Relaxed point defects in Al8Si10Re9 (Pmm2)

Each is one defect in a periodic cell, named by the atoms that it adds and removes. Nearby atoms may have rearranged, and its site needn't be the most stable one. Unless it was free, the lattice is the bulk crystal's, which may come from another functional.

One interstitial H atom (Al16HRe18Si20), relaxed in r2SCAN with the lattice free:
55
Lattice="-0.0038 0.0002 -7.9922 0.0001 -9.5405 0.0002 -9.5539 0.0001 -0.0046" pbc="T T T"
Si -3.187 -9.516 -7.255
Al -9.547 -6.367 -7.291
Al -3.221 -6.358 -7.283
Al -6.365 -6.335 -7.298
Al -6.358 -3.205 -7.301
Al -3.188 -3.206 -7.308
Al -9.547 0.001 -7.308
Si -6.397 0.001 -7.273
Al -9.5 -3.164 -7.187
Re -7.934 -7.979 -5.88
Re -4.787 -8.005 -5.9
Re -1.626 -7.979 -5.876
Re -7.952 -4.77 -5.858
Re -4.78 -4.768 -5.857
Re -1.601 -4.771 -5.863
Re -7.919 -1.557 -5.876
Re -1.632 -1.558 -5.88
Re -4.78 -1.534 -5.9
Si -0.003 -9.539 -4.687
Si -6.369 -6.362 -4.682
Si -3.191 -6.364 -4.683
Si -0.003 -6.363 -4.682
Si -6.362 -3.176 -4.683
Si -3.191 -3.176 -4.689
Si -0.006 -3.175 -4.665
Si -6.364 -9.539 -4.645
Si -3.196 -9.538 -4.648
Si -7.965 -7.951 -3.323
Si -1.593 -7.951 -3.323
Si -4.787 -7.947 -3.322
Si -7.952 -4.776 -3.332
Si -4.778 -4.769 -3.33
Si -1.61 -4.781 -3.332
Si -7.955 -1.581 -3.327
Si -4.779 -1.591 -3.318
Si -1.608 -1.574 -3.325
Re -3.197 -6.376 -2.153
Re -3.187 -3.17 -2.154
Re -0.01 -3.175 -2.161
Re -6.363 -9.538 -2.118
Re -3.205 -9.53 -2.125
Re -6.37 -6.368 -2.149
Re -0.005 -6.358 -2.148
Re -6.366 -3.17 -2.15
Re -0.006 -0.005 -2.139
Al -4.791 -7.959 -0.687
Al -7.954 -7.943 -0.705
Al -1.6 -7.943 -0.696
Al -1.636 -4.871 -0.702
Al -7.948 -4.779 -0.722
Al -4.776 -4.77 -0.729
H -0.823 -3.179 -0.672
Al -7.929 -1.585 -0.706
Al -4.776 -1.58 -0.681
Al -1.658 -1.494 -0.683
